Relaxed crystal structures

Ba3PbCl8 (I4/mmm), relaxed in r2SCAN+rVV10:
{"group": "I4/mmm", "cell": {"a": 7.208, "c": 14.403}, "sites": [["Ba", "2a", 0, 0, 0], ["Ba", "4d", 0, 0.5, 0.25], ["Pb", "2b", 0, 0, 0.5], ["Cl", "16m", 0.2442, 0.2442, 0.3777]]}

BaTeCl6 (R-3), relaxed in r2SCAN+rVV10:
{"group": "R-3", "cell": {"a": 6.706, "c": 18.79}, "sites": [["Te", "3a", 0, 0, 0], ["Ba", "3b", 0, 0, 0.5], ["Cl", "18f", 0.3365, 0.2803, 0.0773]]}

BaHgCl2F (I4/mmm), relaxed in r2SCAN+rVV10:
{"group": "I4/mmm", "cell": {"a": 4.341, "c": 25.687}, "sites": [["Hg", "4e", 0, 0, 0.05], ["Cl", "4e", 0, 0, 0.1511], ["Ba", "4e", 0, 0, 0.3084], ["Cl", "4e", 0, 0, 0.4277], ["F", "4d", 0, 0.5, 0.25]]}

NaBaBiCl6 (P312), relaxed in r2SCAN+rVV10:
{"group": "P312", "cell": {"a": 7.029, "c": 6.549}, "sites": [["Ba", "1a", 0, 0, 0], ["Bi", "1d", "1/3", "2/3", 0.5], ["Na", "1f", "2/3", "1/3", 0.5], ["Cl", "6l", 0.3592, 0.3632, 0.2632]]}

BaZrCl6 (R-3), relaxed in PBEsol:
{"group": "R-3", "cell": {"a": 6.668, "c": 18.742}, "sites": [["Zr", "3a", 0, 0, 0], ["Ba", "3b", 0, 0, 0.5], ["Cl", "18f", 0.3208, 0.2799, 0.0752]]}

BaIn2Cl6 (R-3), relaxed in PBEsol:
{"group": "R-3", "cell": {"a": 6.797, "c": 25.435}, "sites": [["In", "6c", 0, 0, 0.0537], ["Ba", "3b", 0, 0, 0.5], ["Cl", "18f", 0.3354, 0.3055, 0.0956]]}

BaHCl (P4/nmm), relaxed in PBEsol:
{"group": "P4/nmm", "origin": 2, "cell": {"a": 4.341, "c": 7.069}, "sites": [["H", "2a", 0.75, 0.25, 0], ["Ba", "2c", 0.25, 0.25, 0.2082], ["Cl", "2c", 0.25, 0.25, 0.6575]]}

BaPb2Cl6 (P-62m), relaxed in r2SCAN+rVV10:
{"group": "P-62m", "cell": {"a": 7.748, "c": 4.587}, "sites": [["Ba", "1b", 0, 0, 0.5], ["Pb", "2c", "1/3", "2/3", 0], ["Cl", "3f", 0.2647, 0, 0], ["Cl", "3g", 0.5866, 0, 0.5]]}
